Computed properties of SrCa3Ti4O12 (Amm2)

SrCa3Ti4O12 was built from SrPb3Ti4O12 (Amm2; itself a constructed crystal) by replacing Pb by Ca.

How was it computed?
The geometry is from r2SCAN (VASP, 520 eV cutoff) under symmetry constraints. Single-point runs followed with the hybrid HSE06 (VASP). Values from PBEsol (GPAW) follow a separate relaxation.

Computing times, on virtual CPUs of a shared Intel Xeon server
Method | k-points | One run
r2SCAN (VASP) | 3×4×4 | not given
r2SCAN (GPAW) | 3×4×4 | 9 min on 8 CPUs
PBEsol (GPAW) | 3×4×4 | 3.7 min on 6 CPUs
HSE06 (VASP) | 2×2×2 | not given
HSE12 (VASP) | 2×2×2 | not given
One run is the wall time to compute the 20-atom cell from scratch, at fixed geometry with those k-points, plus any analysis of its bands, orbitals and charges, which differs between methods.

Where are the atoms?
data_SrCa3Ti4O12
_symmetry_space_group_name_H-M 'Amm2'
_symmetry_Int_Tables_number 38
_cell_length_a 7.714
_cell_length_b 7.67
_cell_length_c 7.731
_cell_angle_alpha 90
_cell_angle_beta 90
_cell_angle_gamma 90
loop_
_atom_site_label
_atom_site_fract_x
_atom_site_fract_y
_atom_site_fract_z
O1 0.2928 0 0.6925
O2 0.209 0 0.2654
O3 0 0.2886 0.216
O4 0.5 0.2023 0.2281
O5 0.2581 0.2856 0.4753
Ti1 0.2528 0.2496 0.2282
Sr1 0 0 0.9881
Ca1 0 0 0.4902
Ca2 0.5 0 0.4644
Ca3 0.5 0 0.9699

What does the calculation predict?
Property | Method and value
Band gap (eV) | r2SCAN gives 2.58, HSE06 gives 3.62, PBEsol gives 2.23
Formation energy (eV/atom) | r2SCAN gives −3.478, PBEsol gives −3.221
Volume per atom (Å³) | r2SCAN gives 11.43, PBEsol gives 11.30
Harmonic-mean electron mass (m_e) | PBEsol gives 0.672
Harmonic-mean hole mass (m_e) | r2SCAN gives 1.59, PBEsol gives 1.58

In r2SCAN the gap is nearly direct; the valence edge is mainly O p; the conduction edge is mainly Ti d.

What is known of its stability?
At 0 K, the machine-learned potential MACE-MPA-0+D3(BJ) finds it unstable, with imaginary vibration at the zone centre (down to 73i cm⁻¹).